Relaxed point defects in CaZn3O4 (Pmn21)

Each is one defect in a periodic cell, named by the atoms that it adds and removes. Nearby atoms may have rearranged, and its site needn't be the most stable one. Unless it was free, the lattice is the bulk crystal's, which may come from another functional.

One O vacancy (Ca8O31Zn24, charge +2), relaxed in r2SCAN:
63
Lattice="6.7465 5.8102 -5.2981 6.7465 -5.8102 -5.2981 -6.7465 5.8102 -5.2981" pbc="T T T"
O 6.747 4.906 -13.631
Zn 5.06 3.9 -13.241
Zn 8.435 3.899 -13.24
O 4.952 3.776 -11.284
O 8.545 3.775 -11.284
O 1.867 9.597 -11.277
O 6.75 1.128 -11.205
O 1.875 3.77 -11.23
O 3.395 6.725 -10.98
O 3.378 0.897 -10.915
O 10.123 0.898 -10.913
Zn 1.7 1.944 -10.562
Zn 5.019 1.97 -10.553
Zn 8.48 1.969 -10.552
Zn 3.415 4.766 -10.587
Ca 6.748 4.879 -10.59
Zn 1.734 7.774 -10.585
O 3.396 -1.235 -8.606
O 10.098 -1.236 -8.606
O -1.563 2.005 -8.593
O 1.566 2.004 -8.594
O 5.195 2.026 -8.605
O 8.304 2.027 -8.605
O 3.439 4.668 -8.612
O -1.582 7.843 -8.62
O 1.586 7.843 -8.619
O 6.749 4.924 -8.28
O 6.747 -0.898 -8.084
Ca 3.411 0.873 -7.983
Ca 10.087 0.871 -7.984
Zn 5.035 -2.014 -7.894
Zn 8.459 -2.015 -7.894
Zn 0.002 1.056 -7.903
Zn 6.75 1.144 -7.871
Zn 5.128 3.856 -7.921
Zn 8.37 3.856 -7.921
Ca -3.4 6.789 -7.923
Ca 3.402 6.788 -7.922
Zn -2.096 3.626 -7.802
Zn 2.098 3.625 -7.802
Zn 0.002 7.37 -7.741
O 0.001 1.196 -5.95
O -1.762 3.838 -5.96
O 1.764 3.837 -5.96
O 4.883 3.788 -5.979
O 6.75 -4.614 -5.924
O 4.875 -2.04 -5.932
O 6.749 1.243 -5.901
O 3.356 0.915 -5.681
Ca 6.748 -0.944 -5.639
Zn 5.054 -3.865 -5.263
Zn 3.335 -1.044 -5.29
Zn -1.683 1.954 -5.284
Zn 1.686 1.953 -5.285
Zn 5.016 1.965 -5.288
Zn -3.37 4.756 -5.259
Zn 3.371 4.757 -5.259
Ca 6.748 4.839 -5.349
Ca 0.002 4.855 -5.094
O 3.31 -1.14 -3.315
O -1.529 2.023 -3.334
O 1.531 2.023 -3.335
Zn 0.001 1.076 -2.601

One Ca vacancy (Ca7O32Zn24, charge -2), relaxed in r2SCAN:
63
Lattice="6.7465 5.8102 -5.2981 6.7465 -5.8102 -5.2981 -6.7465 5.8102 -5.2981" pbc="T T T"
O 6.749 4.893 -13.582
Zn 5.043 3.862 -13.198
Zn 8.455 3.863 -13.199
O 6.75 1.289 -11.258
O 1.855 3.739 -11.305
O 4.911 3.834 -11.237
O 8.586 3.835 -11.238
O 1.852 9.575 -11.241
O 3.377 0.899 -10.936
O 10.122 0.901 -10.941
O 3.398 6.718 -10.933
Zn 1.642 2.005 -10.568
Zn 5.035 1.987 -10.577
Zn 8.465 1.988 -10.577
Zn 3.276 4.751 -10.559
Ca 6.748 4.852 -10.575
Zn 1.671 7.69 -10.578
Ca 0.003 10.577 -10.587
O 3.399 -1.181 -8.576
O 10.101 -1.179 -8.579
O -1.553 1.995 -8.597
O 1.558 1.995 -8.597
O 5.201 2.018 -8.618
O 8.297 2.016 -8.618
O 3.379 4.642 -8.575
O -1.559 7.85 -8.605
O 1.563 7.851 -8.606
O 6.752 -0.892 -8.524
O 6.75 4.877 -8.272
Zn -1.645 3.862 -7.992
Zn 1.65 3.862 -7.993
O 0.003 4.917 -7.981
Zn 0.003 6.868 -7.97
Zn 5.174 -1.92 -7.887
Zn 8.332 -1.921 -7.89
Ca 3.391 0.951 -7.944
Zn 6.749 0.993 -7.899
Ca 10.108 0.952 -7.939
Zn 0.003 1.056 -7.903
Zn 5.058 3.827 -7.896
Zn 8.44 3.824 -7.897
Ca 3.39 6.788 -7.944
O 4.896 -2.07 -6.006
O 6.748 1.28 -5.998
O -1.855 3.757 -5.988
O 1.862 3.759 -5.989
O 6.749 -4.721 -5.908
O 0.005 1.172 -5.93
O 4.9 3.765 -5.943
O 3.356 0.907 -5.64
Ca 0.003 4.893 -5.528
Zn 5.109 -3.804 -5.271
Zn 3.474 -1.059 -5.261
Zn 5.079 1.88 -5.279
Zn -1.686 1.972 -5.257
Zn 1.696 1.972 -5.26
Zn 3.364 4.745 -5.252
Zn -3.358 4.741 -5.248
O 3.372 -1.17 -3.278
O -1.52 2.016 -3.301
O 1.532 2.015 -3.303
Zn 0.007 1.046 -2.58
Ca 3.364 0.974 -2.641

One Ca vacancy (Ca7O32Zn24, charge -1, atomic moments summing to 0.9 μB), relaxed in r2SCAN:
63
Lattice="6.7465 5.8102 -5.2981 6.7465 -5.8102 -5.2981 -6.7465 5.8102 -5.2981" pbc="T T T"
O 6.749 4.896 -13.556
Zn 5.044 3.861 -13.201
Zn 8.453 3.861 -13.201
Ca 3.369 6.774 -13.235
O 6.752 1.306 -11.254
O 1.85 3.742 -11.322
O 4.875 3.822 -11.24
O 8.623 3.821 -11.24
O 1.842 9.573 -11.239
O 3.367 0.904 -10.93
O 10.134 0.905 -10.933
O 3.389 6.711 -10.927
Zn 1.649 1.992 -10.57
Zn 5.034 1.98 -10.568
Zn 8.468 1.979 -10.567
Zn 3.274 4.755 -10.553
Ca 6.749 4.84 -10.596
Zn 1.674 7.697 -10.573
Ca 0.003 10.598 -10.574
O 3.399 -1.179 -8.573
O 10.099 -1.177 -8.574
O -1.547 2.007 -8.608
O 1.551 2.007 -8.608
O 5.205 2.016 -8.612
O 8.295 2.014 -8.611
O 3.375 4.626 -8.583
O -1.555 7.854 -8.606
O 1.562 7.854 -8.607
O 6.749 -0.897 -8.512
O 6.75 4.879 -8.29
Zn -1.64 3.863 -7.982
Zn 1.645 3.862 -7.98
O 0.002 4.924 -7.978
Zn 0.003 6.874 -7.967
Zn 5.162 -1.923 -7.924
Zn 8.338 -1.922 -7.926
Ca 3.383 0.965 -7.941
Zn 6.749 0.998 -7.902
Zn 0.002 1.069 -7.897
Zn 5.064 3.831 -7.899
Zn 8.436 3.83 -7.899
Ca -3.373 6.773 -7.944
Ca 3.38 6.772 -7.948
O 4.899 -2.067 -6.023
O 6.75 1.264 -5.993
O -1.862 3.755 -5.981
O 1.868 3.756 -5.98
O 6.749 -4.698 -5.918
O 0.005 1.17 -5.923
O 4.911 3.765 -5.941
O 3.365 0.9 -5.632
Ca 0.003 4.895 -5.536
Zn 5.103 -3.817 -5.273
Zn 3.475 -1.053 -5.256
Zn 5.079 1.889 -5.275
Zn -1.687 1.967 -5.251
Zn 1.697 1.968 -5.252
Zn 3.37 4.739 -5.251
Zn -3.363 4.736 -5.248
O 3.376 -1.183 -3.285
O -1.531 2.015 -3.293
O 1.539 2.015 -3.294
Zn 0.005 1.039 -2.595

One Zn vacancy (Ca8O32Zn23, charge -2), relaxed in r2SCAN:
63
Lattice="6.7465 5.8102 -5.2981 6.7465 -5.8102 -5.2981 -6.7465 5.8102 -5.2981" pbc="T T T"
O 6.715 4.894 -13.493
Zn 5.034 3.808 -13.248
Zn 8.396 3.84 -13.134
Ca 3.344 6.664 -13.038
O 1.854 4.172 -11.492
O 6.845 1.254 -11.253
O 4.916 3.755 -11.271
O 1.822 9.557 -11.29
O 8.605 3.807 -11.182
O 10.08 0.906 -11.086
O 3.737 0.696 -10.766
Ca 6.739 4.857 -10.667
O 3.395 6.725 -10.739
Zn 1.645 7.739 -10.563
Zn 5.183 1.97 -10.512
Zn 8.524 1.959 -10.521
Ca 0.065 4.707 -10.491
Zn 3.359 4.65 -10.495
Ca 0.073 10.721 -10.511
O 10.162 -1.158 -8.657
O 3.33 -1.28 -8.551
O -1.688 1.988 -8.603
O 5.292 2.077 -8.552
O -1.672 7.765 -8.61
O 1.464 7.857 -8.608
O 6.687 -0.886 -8.458
O 8.356 1.976 -8.547
O 1.471 2.063 -8.506
O 3.405 4.599 -8.529
O 6.786 4.907 -8.385
Ca 3.329 0.987 -8.345
O -0.025 4.904 -8.182
Zn 8.392 -1.94 -8.054
Ca 3.366 6.796 -8.085
Zn -1.749 3.842 -7.962
Zn 8.435 3.86 -7.969
Zn 5.081 -1.925 -7.878
Zn 6.764 1.011 -7.862
Zn -0.047 1.119 -7.933
Zn 1.696 3.817 -7.863
Zn 5.145 3.887 -7.86
Zn -0.073 6.889 -7.915
Ca -3.482 6.844 -7.629
O 6.527 -4.744 -5.993
O -1.831 3.679 -6.015
O 4.92 -1.989 -5.918
O 3.371 0.928 -5.898
O 6.725 1.078 -5.881
O 0.005 1.175 -5.933
O 1.831 3.837 -5.894
O 5.009 3.789 -5.903
Ca -0.064 4.895 -5.452
Zn 1.748 1.947 -5.351
Zn 4.991 -3.871 -5.299
Zn 3.397 -0.941 -5.277
Zn 4.994 1.908 -5.315
Zn 3.429 4.793 -5.313
Zn -1.639 1.933 -5.219
Zn -3.341 4.604 -5.229
O 1.566 2.01 -3.373
O 3.358 -1.041 -3.275
O -1.518 2.068 -3.285
Zn 0.025 1.088 -2.577

One Zn vacancy (Ca8O32Zn23, charge -1, atomic moments summing to 0.9 μB), relaxed in r2SCAN:
63
Lattice="6.7465 5.8102 -5.2981 6.7465 -5.8102 -5.2981 -6.7465 5.8102 -5.2981" pbc="T T T"
O 6.713 4.899 -13.497
Zn 5.032 3.808 -13.247
Zn 8.398 3.837 -13.131
Ca 3.335 6.659 -13.038
O 1.855 4.146 -11.479
O 6.849 1.252 -11.26
O 4.912 3.755 -11.273
O 1.827 9.566 -11.29
O 8.607 3.808 -11.181
O 10.088 0.899 -11.078
O 3.735 0.696 -10.761
Ca 6.739 4.848 -10.655
O 3.402 6.718 -10.732
Zn 1.652 7.749 -10.564
Zn 5.186 1.969 -10.519
Zn 8.521 1.961 -10.524
Zn 3.363 4.649 -10.495
Ca 0.054 4.747 -10.504
Ca 0.076 10.703 -10.507
O 10.144 -1.175 -8.66
O -1.683 1.982 -8.602
O 8.36 1.983 -8.554
O 5.295 2.083 -8.56
O -1.663 7.771 -8.618
O 1.466 7.859 -8.611
O 3.335 -1.283 -8.549
O 1.433 2.056 -8.54
O 3.393 4.583 -8.534
O 6.694 -0.89 -8.449
O 6.786 4.928 -8.352
Ca 3.347 0.98 -8.343
O -0.024 4.896 -8.19
Ca 3.355 6.788 -8.089
Zn 8.384 -1.939 -8.044
Zn -1.753 3.84 -7.956
Zn 8.441 3.861 -7.968
Zn 5.082 -1.92 -7.876
Zn 6.769 1.019 -7.873
Zn -0.07 1.104 -7.905
Zn 1.68 3.819 -7.88
Zn 5.142 3.884 -7.86
Zn -0.068 6.889 -7.921
Ca -3.457 6.838 -7.631
O 6.514 -4.707 -6
O -1.828 3.67 -6.009
O 4.922 -1.994 -5.917
O 3.374 0.936 -5.905
O 6.73 1.102 -5.894
O 0.016 1.182 -5.928
O 1.835 3.816 -5.925
O 5.005 3.806 -5.905
Ca -0.063 4.897 -5.451
Zn 4.959 -3.859 -5.282
Zn 3.397 -0.94 -5.279
Zn 1.763 1.941 -5.333
Zn 5.001 1.921 -5.318
Zn 3.416 4.783 -5.312
Zn -1.636 1.929 -5.213
Zn -3.336 4.601 -5.225
O 1.562 2.008 -3.363
O 3.363 -1.044 -3.28
O -1.505 2.061 -3.274
Zn 0.034 1.094 -2.584

One interstitial O atom (Ca8O33Zn24, charge -2), loosely relaxed in r2SCAN:
65
Lattice="6.7465 5.8102 -5.2981 6.7465 -5.8102 -5.2981 -6.7465 5.8102 -5.2981" pbc="T T T"
O 6.693 5.009 -13.436
Zn 5.054 3.804 -13.2
Zn 8.465 4.055 -13.085
O 1.759 3.751 -11.37
O 6.777 1.249 -11.292
O 4.808 3.78 -11.264
O 1.801 9.515 -11.222
O 8.53 3.878 -11.139
O 10.092 0.889 -11.013
O 3.494 6.702 -11.028
O 3.351 0.903 -10.927
Ca 6.63 4.911 -10.657
Zn 1.665 1.969 -10.627
Zn 5.073 1.969 -10.589
Zn 8.451 1.992 -10.585
Zn 1.712 7.586 -10.461
Ca -0.008 4.817 -10.41
Zn 3.218 4.76 -10.425
Ca 0.07 10.619 -10.424
O 1.638 5.719 -9.263
O 10.131 -1.272 -8.683
O -1.633 1.991 -8.653
O 1.472 2.16 -8.671
O 5.32 1.96 -8.645
O 8.345 1.969 -8.612
O -1.464 7.81 -8.626
O 3.394 -0.968 -8.489
O 6.757 -0.972 -8.51
O 3.67 4.445 -8.494
O 1.589 8.155 -8.55
O 6.851 4.907 -8.362
Ca 3.301 6.687 -8.057
Zn 8.394 -1.985 -8.009
Ca 10.119 0.833 -7.969
Zn 6.811 0.93 -7.959
Ca 3.369 1.21 -7.972
Zn 1.684 4.061 -8.04
O -0.33 4.835 -7.975
Zn 0.176 6.839 -8.018
Zn 5.075 -1.912 -7.948
Zn -0.028 1.201 -7.888
Zn 5.318 3.772 -7.864
Zn 8.424 3.79 -7.884
Ca -3.296 6.76 -7.933
Zn -1.893 3.745 -7.822
O 4.908 -2.02 -5.979
O 6.733 1.102 -6.008
O 1.867 3.79 -6.049
O 6.719 -4.711 -5.915
O 0.026 1.27 -5.919
O 5.046 3.776 -5.903
O -1.956 3.76 -5.843
O 3.401 0.941 -5.67
Ca -0.047 4.857 -5.566
Zn 3.422 4.723 -5.361
Zn 5.008 -3.867 -5.336
Zn 3.394 -1.02 -5.254
Zn 5.115 1.925 -5.282
Zn 1.735 2.001 -5.267
Zn -1.695 1.956 -5.213
Zn -3.467 4.741 -5.163
O 3.302 -1.163 -3.285
O 1.582 1.952 -3.311
O -1.557 2.014 -3.246
Zn 0.005 1.03 -2.598

One interstitial O atom (Ca8O33Zn24, charge -1, atomic moments summing to 0.9 μB), loosely relaxed in r2SCAN:
65
Lattice="6.7465 5.8102 -5.2981 6.7465 -5.8102 -5.2981 -6.7465 5.8102 -5.2981" pbc="T T T"
O 6.711 4.983 -13.459
Zn 5.037 3.845 -13.201
Zn 8.445 3.967 -13.123
O 1.788 3.751 -11.368
O 6.759 1.276 -11.259
O 4.815 3.812 -11.255
O 8.548 3.845 -11.177
O 1.796 9.561 -11.232
O 10.095 0.896 -10.991
O 3.431 6.711 -10.99
O 3.363 0.907 -10.914
Ca 6.67 4.903 -10.661
Zn 1.671 1.964 -10.624
Zn 5.053 1.994 -10.572
Zn 8.45 1.988 -10.555
Zn 1.705 7.678 -10.529
Ca 0.04 10.646 -10.453
Zn 3.248 4.745 -10.448
Ca -0.005 4.794 -10.447
O 1.732 5.511 -9.202
O 10.12 -1.226 -8.668
O 1.506 2.118 -8.658
O -1.596 2.026 -8.645
O 5.296 1.961 -8.621
O 8.334 1.979 -8.586
O -1.522 7.855 -8.624
O 1.532 8.041 -8.592
O 3.377 -1.07 -8.519
O 6.746 -0.959 -8.479
O 3.714 4.496 -8.525
O 6.855 4.915 -8.363
Zn 8.399 -1.972 -8.011
Ca 10.135 0.876 -7.961
Ca 3.376 1.095 -7.984
Zn 1.721 3.951 -7.973
O -0.318 4.944 -8.032
Ca 3.307 6.713 -8.017
Zn 0.075 6.902 -7.962
Zn 5.081 -1.941 -7.943
Zn 6.802 0.943 -7.931
Zn -0.016 1.171 -7.894
Zn -1.861 3.791 -7.852
Zn 5.344 3.764 -7.875
Zn 8.437 3.812 -7.898
Ca -3.326 6.769 -7.929
O 4.914 -2.016 -5.978
O 6.749 1.1 -5.961
O 1.855 3.803 -6.024
O 6.721 -4.683 -5.92
O 0.013 1.261 -5.927
O -1.929 3.76 -5.886
O 5.021 3.776 -5.935
O 3.393 0.936 -5.681
Ca -0.047 4.885 -5.526
Zn 5.01 -3.857 -5.325
Zn 3.389 -1.026 -5.268
Zn 5.095 1.929 -5.28
Zn 1.727 1.991 -5.272
Zn 3.421 4.734 -5.337
Zn -1.705 1.951 -5.222
Zn -3.442 4.747 -5.192
O 3.312 -1.154 -3.299
O -1.566 2.002 -3.261
O 1.568 1.973 -3.319
Zn 0.002 1.043 -2.603

One interstitial Ca atom (Ca9O32Zn24, charge +2), loosely relaxed in r2SCAN:
65
Lattice="6.7465 5.8102 -5.2981 6.7465 -5.8102 -5.2981 -6.7465 5.8102 -5.2981" pbc="T T T"
O 6.747 4.846 -13.659
Zn 5.073 3.843 -13.235
Zn 8.42 3.843 -13.235
Ca 3.34 6.757 -13.132
O 4.892 3.795 -11.281
O 8.604 3.796 -11.281
O 1.928 9.661 -11.263
O 6.748 1.119 -11.249
O 3.527 0.794 -11.11
O 9.964 0.791 -11.111
O 1.71 3.715 -11.15
O 3.34 6.678 -10.826
Zn 1.983 1.759 -10.688
Zn 8.417 1.96 -10.651
Zn 5.08 1.958 -10.65
Zn 3.337 4.668 -10.538
Ca 6.748 4.753 -10.514
Zn 1.735 7.881 -10.548
Ca -0.006 3.035 -9.725
O 5.132 2.036 -8.686
O 8.357 2.038 -8.687
O -1.571 1.943 -8.599
O 1.573 1.941 -8.609
O 3.348 4.539 -8.585
O -1.509 7.832 -8.616
O 1.503 7.834 -8.62
O 3.413 -1.171 -8.525
O 10.079 -1.173 -8.525
O -0.001 4.844 -8.419
O 6.746 4.869 -8.202
O 6.747 -0.833 -8.087
Ca 3.322 6.705 -8.132
Zn 6.745 1.247 -8.04
Zn 5.057 -2.009 -7.856
Zn 8.438 -2.012 -7.85
Zn 5.047 3.836 -7.903
Zn 8.444 3.836 -7.903
Zn -0.002 6.813 -7.916
Zn -0.004 0.896 -7.822
Ca 3.404 0.946 -7.825
Zn -1.761 3.842 -7.757
Zn 1.753 3.849 -7.769
O 6.747 1.591 -6.082
O 4.823 3.85 -5.963
O 5.038 -2.1 -5.857
O 0 1.074 -5.886
O -1.737 3.719 -5.855
O 1.742 3.715 -5.865
O 6.742 -4.621 -5.834
Ca 6.747 -0.505 -5.734
O 3.41 0.865 -5.523
Zn 4.78 -4.071 -5.429
Ca 6.749 4.778 -5.37
Zn 3.415 -1.149 -5.234
Zn -1.661 1.884 -5.197
Zn 1.663 1.882 -5.2
Zn 5.013 2.071 -5.246
Zn -3.288 4.714 -5.191
Zn 3.289 4.709 -5.192
Ca 0.005 4.867 -5.117
O 3.398 -1.27 -3.283
O -1.533 1.994 -3.232
O 1.528 1.997 -3.238
Ca 3.417 0.896 -2.827
Zn 0.001 1.018 -2.534

One interstitial Zn atom (Ca8O32Zn25, charge +2), loosely relaxed in r2SCAN:
65
Lattice="6.7465 5.8102 -5.2981 6.7465 -5.8102 -5.2981 -6.7465 5.8102 -5.2981" pbc="T T T"
O 6.747 4.828 -13.67
Zn 5.067 3.826 -13.239
Zn 8.425 3.825 -13.239
Ca 3.382 6.79 -13.18
O 6.747 1.06 -11.283
O 4.902 3.775 -11.279
O 8.593 3.776 -11.279
O 1.918 9.654 -11.243
O 3.495 0.811 -11.065
O 9.997 0.811 -11.065
O 1.681 3.729 -11.101
O 3.363 6.678 -10.868
Zn 1.946 1.811 -10.693
Zn 5.094 1.934 -10.645
Zn 8.4 1.936 -10.645
Zn 1.747 7.858 -10.55
Zn 3.348 4.677 -10.543
Ca 6.747 4.753 -10.486
Zn -0.004 2.904 -9.663
O 5.15 2.037 -8.679
O 8.341 2.038 -8.68
O -1.488 1.986 -8.645
O 1.486 1.985 -8.649
O 3.366 4.547 -8.587
O 0 4.724 -8.578
O -1.524 7.798 -8.611
O 1.523 7.798 -8.612
O 3.416 -1.165 -8.515
O 10.076 -1.165 -8.515
O 6.746 4.911 -8.162
O 6.746 -0.83 -8.066
Ca 3.356 6.706 -8.091
Zn 6.746 1.23 -7.982
Ca 3.364 0.979 -7.882
Zn 5.055 3.832 -7.886
Zn 8.438 3.832 -7.885
Zn -0.001 6.798 -7.945
Zn 5.065 -1.978 -7.813
Zn 8.428 -1.979 -7.814
Zn -0.001 0.873 -7.814
Zn -1.726 3.864 -7.832
Zn 1.724 3.864 -7.835
O 6.748 1.56 -6.038
O 0.001 1.069 -5.88
O -1.739 3.733 -5.91
O 1.742 3.731 -5.912
O 4.83 3.844 -5.945
O 6.745 -4.543 -5.81
O 5.067 -2.082 -5.801
Ca 6.748 -0.555 -5.642
O 3.387 0.867 -5.571
Zn 4.802 -4.003 -5.4
Ca 6.747 4.819 -5.388
Zn 5.001 2.047 -5.252
Zn 3.401 -1.134 -5.243
Zn -1.664 1.904 -5.214
Zn 1.667 1.903 -5.216
Zn -3.282 4.707 -5.194
Zn 3.284 4.706 -5.194
Ca 0.002 4.828 -5.087
O 3.38 -1.261 -3.287
O -1.533 2.037 -3.244
O 1.532 2.037 -3.247
Ca 3.389 0.897 -2.79
Zn 0 1.077 -2.535

O in place of one Ca atom (Ca7O33Zn24, charge +2), loosely relaxed in r2SCAN:
64
Lattice="6.7465 5.8102 -5.2981 6.7465 -5.8102 -5.2981 -6.7465 5.8102 -5.2981" pbc="T T T"
O 6.739 4.879 -13.41
Zn 4.98 3.865 -13.214
Zn 8.5 3.862 -13.188
Ca 3.38 6.825 -13.189
O 6.754 1.424 -11.269
O 1.383 3.803 -11.259
O 4.661 3.772 -11.281
O 1.836 9.587 -11.26
O 8.757 3.796 -11.246
O 10.194 0.939 -10.96
O 3.33 0.919 -10.886
O 3.347 6.71 -10.874
Ca 6.695 4.722 -10.768
Zn 8.515 1.972 -10.552
Zn 1.651 7.734 -10.584
Zn 1.608 1.854 -10.52
Zn 5.006 1.985 -10.549
Zn 3.214 4.786 -10.513
Ca -0.004 10.516 -10.446
O -1.548 7.894 -8.65
O 10.059 -1.129 -8.566
O 6.763 -0.834 -8.556
O -1.518 2.036 -8.602
O 1.509 2.036 -8.59
O 5.228 2.041 -8.621
O 8.303 2.04 -8.62
O 3.323 4.585 -8.586
O 1.534 7.897 -8.634
O 3.451 -1.169 -8.528
O 6.739 4.873 -8.437
Zn 5.219 -1.906 -8.082
Zn 8.317 -1.896 -8.078
Ca 3.352 6.761 -7.989
Zn -0.008 6.936 -7.956
Ca 3.382 1.007 -7.95
Zn 6.764 1.037 -7.934
Zn -1.628 3.869 -7.926
Zn 1.61 3.873 -7.918
Zn 5.076 3.87 -7.937
Zn 8.387 3.866 -7.918
O -0.012 4.987 -7.928
Ca -3.339 6.788 -7.901
Zn -0.002 1.077 -7.829
O 5.675 -2.056 -5.981
O 6.743 1.271 -6.021
O 4.9 3.786 -5.982
O 6.769 -4.826 -5.927
O -0.003 1.141 -5.863
O -1.862 3.749 -5.933
O 1.846 3.768 -5.928
O 3.383 0.939 -5.636
O 6.827 -1.418 -5.463
Ca -0.012 4.975 -5.546
Zn 5.082 1.934 -5.303
Zn 3.373 4.757 -5.256
Zn 5.167 -3.971 -5.231
Zn -1.685 1.953 -5.213
Zn 1.672 1.97 -5.212
Zn -3.38 4.728 -5.227
Zn 3.309 -0.906 -5.137
O 3.399 -1.186 -3.25
O -1.528 2.024 -3.239
O 1.556 2.027 -3.239
Zn 0.014 0.982 -2.616

O in place of one Ca atom (Ca7O33Zn24, charge -2), loosely relaxed in r2SCAN:
64
Lattice="6.7465 5.8102 -5.2981 6.7465 -5.8102 -5.2981 -6.7465 5.8102 -5.2981" pbc="T T T"
O 6.762 4.926 -13.557
Zn 8.499 3.926 -13.233
Zn 5.013 3.962 -13.168
O 1.818 3.751 -11.267
O 8.571 3.828 -11.284
O 6.711 1.326 -11.222
O 4.899 3.856 -11.221
O 1.853 9.601 -11.243
O 3.388 0.894 -11.083
O 3.398 6.722 -10.991
O 10.091 0.873 -10.916
Zn 1.69 1.957 -10.644
Zn 4.97 1.998 -10.578
Zn 8.459 2.003 -10.582
Zn 3.258 4.768 -10.568
Ca 6.753 4.86 -10.596
Zn 1.69 7.703 -10.611
Ca -0.01 10.56 -10.548
O 1.631 7.937 -8.655
O 10.053 -1.19 -8.584
O 3.438 -1.132 -8.622
O -1.579 1.926 -8.604
O 1.607 1.928 -8.642
O 5.148 1.976 -8.62
O 8.236 1.993 -8.64
O 3.446 4.659 -8.596
O -0.85 5.204 -8.577
O -1.511 8.028 -8.647
O 6.759 -0.935 -8.548
O 6.706 4.88 -8.306
Zn 5.174 -1.958 -7.951
Ca 10.039 0.923 -7.987
Zn 1.839 3.727 -8.005
Zn 8.325 -1.968 -7.863
Zn 6.714 0.949 -7.937
Zn 0.018 1.074 -7.901
Zn -1.917 3.715 -7.947
Zn 5.079 3.803 -7.925
Zn 8.308 3.787 -7.882
O 0.508 5.146 -7.886
Ca 3.374 6.787 -7.919
Zn 0.035 7.16 -7.892
Ca 3.404 0.92 -7.819
O 4.818 -2.156 -6.091
O 6.776 1.307 -6.054
O 1.885 3.693 -6
O -1.821 3.755 -5.99
O 4.9 3.765 -5.974
O 6.749 -4.746 -5.902
O 0.034 1.189 -5.93
O 3.409 0.874 -5.526
Ca 0.043 4.905 -5.543
Zn 5.117 -3.831 -5.279
Zn 3.471 -1.126 -5.264
Zn -1.687 1.943 -5.274
Zn 5.142 1.895 -5.282
Zn 3.365 4.712 -5.252
Zn -3.345 4.779 -5.29
Zn 1.717 1.941 -5.197
O 3.19 -1.267 -3.326
O -1.514 1.972 -3.326
O 1.594 1.961 -3.247
Ca 3.528 0.887 -2.802
Zn 0.024 1.027 -2.576

O in place of one Ca atom (Ca7O33Zn24, charge -4), relaxed in r2SCAN:
64
Lattice="6.7465 5.8102 -5.2981 6.7465 -5.8102 -5.2981 -6.7465 5.8102 -5.2981" pbc="T T T"
O 6.748 4.858 -13.703
Zn 5.013 3.908 -13.238
Zn 8.472 3.905 -13.222
Ca 3.324 6.817 -13.081
O 6.748 1.264 -11.393
O 1.865 3.649 -11.26
O 4.919 3.878 -11.267
O 8.569 3.894 -11.252
O 3.352 0.842 -11.115
O 10.131 0.868 -11.084
O 2.012 9.498 -11.133
Zn 5.002 1.959 -10.796
Zn 8.481 1.973 -10.783
O 3.389 6.658 -10.787
Zn 1.679 1.891 -10.559
Zn 3.272 4.665 -10.497
Ca 6.737 4.796 -10.481
Zn 1.514 7.635 -10.507
O 0.036 6.438 -10.196
O 5.084 1.919 -8.847
O 8.382 1.929 -8.828
O -1.572 1.911 -8.57
O 1.585 1.912 -8.572
O 3.446 -1.083 -8.523
O 10.033 -1.071 -8.506
O 3.428 4.476 -8.523
O -1.64 7.896 -8.497
O 1.676 7.887 -8.462
O 6.742 -0.855 -8.449
O 6.758 4.9 -8.219
Zn 0.008 6.741 -8.209
Zn 6.733 1.071 -8.085
Ca 3.432 6.672 -8.075
Zn 5.159 -1.922 -7.852
Zn 0.008 0.966 -7.928
Zn -1.664 3.787 -7.939
Zn 1.666 3.792 -7.943
O -0.002 4.753 -7.85
Zn 8.324 -1.911 -7.829
Ca 3.422 0.988 -7.779
Zn 5.155 3.615 -7.769
Zn 8.33 3.621 -7.784
O 6.696 2.473 -6.764
O 4.879 -2.16 -5.978
O 6.748 -4.808 -5.85
O 0.014 1.094 -5.925
O -1.817 3.7 -5.913
O 1.811 3.714 -5.915
O 4.723 3.744 -5.812
O 3.389 0.856 -5.485
Ca -0.007 4.916 -5.508
Ca 6.746 4.583 -5.441
Zn 5.078 -3.911 -5.257
Zn 3.48 -1.144 -5.199
Zn 5.289 1.833 -5.245
Zn -1.671 1.914 -5.22
Zn 1.695 1.929 -5.222
Zn -3.294 4.765 -5.203
Zn 3.272 4.789 -5.186
O -1.486 2.023 -3.268
O 1.51 2.038 -3.27
O 3.327 -1.334 -3.227
Ca 3.346 0.874 -2.815
Zn 0.019 1.041 -2.516
